Relaxed structures: W(110) on BaO(001) (rock salt structure)

The metal film is strained to fit the substrate, and the learned potential PET-MAD placed it. DFT then relaxed the substrate's upper half and the film's two nearest planes, with the rest of the film rigid.

The substrate's slab alone (12 Ba and 12 O atoms), relaxed in r2SCAN+rVV10:
24
Lattice="7.8033 0 0 0 7.8033 0 0 0 26.7512" pbc="T T F"
Ba 1.949 1.947 5.5
Ba 5.851 1.947 5.5
Ba 1.949 5.848 5.5
Ba 5.851 5.848 5.5
O 3.875 3.886 5.596
O 7.777 3.886 5.596
O 3.875 7.787 5.596
O 7.777 7.787 5.596
Ba 0 0 8.231
Ba 3.902 0 8.231
O 1.951 1.951 8.231
O 5.852 1.951 8.231
Ba 0 3.902 8.231
Ba 3.902 3.902 8.231
O 1.951 5.852 8.231
O 5.852 5.852 8.231
Ba 1.937 1.974 10.948
O 3.882 3.846 10.871
O 7.772 3.861 10.861
O 3.883 7.763 10.852
O 7.774 7.754 10.863
Ba 5.833 1.94 10.969
Ba 5.843 5.838 10.961
Ba 1.938 5.881 10.954

The substrate's slab alone (12 Ba and 12 O atoms), relaxed in r2SCAN+rVV10:
24
Lattice="7.8033 0 0 0 7.8033 0 0 0 26.7512" pbc="T T F"
Ba 1.949 1.947 5.5
Ba 5.851 1.947 5.5
Ba 1.949 5.848 5.5
Ba 5.851 5.848 5.5
O 3.875 3.886 5.596
O 7.777 3.886 5.596
O 3.875 7.787 5.596
O 7.777 7.787 5.596
Ba 0 0 8.231
Ba 3.902 0 8.231
O 1.951 1.951 8.231
O 5.852 1.951 8.231
Ba 0 3.902 8.231
Ba 3.902 3.902 8.231
O 1.951 5.852 8.231
O 5.852 5.852 8.231
O 0.023 0.006 10.861
O 3.924 0.006 10.861
O 0.023 3.908 10.861
O 3.924 3.908 10.861
Ba 1.948 1.951 10.954
Ba 5.849 1.951 10.954
Ba 1.948 5.853 10.954
Ba 5.849 5.853 10.954

The strained film alone (36 W atoms), relaxed in r2SCAN+rVV10:
36
Lattice="7.8033 0 0 0 7.8033 0 0 0 26.7512" pbc="T T F"
W 3.942 0.711 13.123
W 6.543 1.578 13.123
W 1.34 2.445 13.123
W 3.942 3.312 13.123
W 6.543 4.179 13.123
W 1.34 5.046 13.123
W 3.942 5.913 13.123
W 6.543 6.78 13.123
W 1.34 7.647 13.123
W 0.032 0.716 15.322
W 2.633 1.583 15.322
W 5.234 2.45 15.322
W 0.032 3.317 15.322
W 2.633 4.184 15.322
W 5.234 5.051 15.322
W 0.032 5.918 15.322
W 2.633 6.785 15.322
W 5.234 7.652 15.322
W 3.932 0.715 17.589
W 6.534 1.582 17.589
W 1.331 2.449 17.589
W 3.932 3.316 17.589
W 6.534 4.183 17.589
W 1.331 5.05 17.589
W 3.932 5.917 17.589
W 6.534 6.784 17.589
W 1.331 7.651 17.589
W 0.031 0.715 19.825
W 2.632 1.582 19.825
W 5.233 2.449 19.825
W 0.031 3.316 19.825
W 2.632 4.183 19.825
W 5.233 5.05 19.825
W 0.031 5.917 19.825
W 2.632 6.784 19.825
W 5.233 7.651 19.825
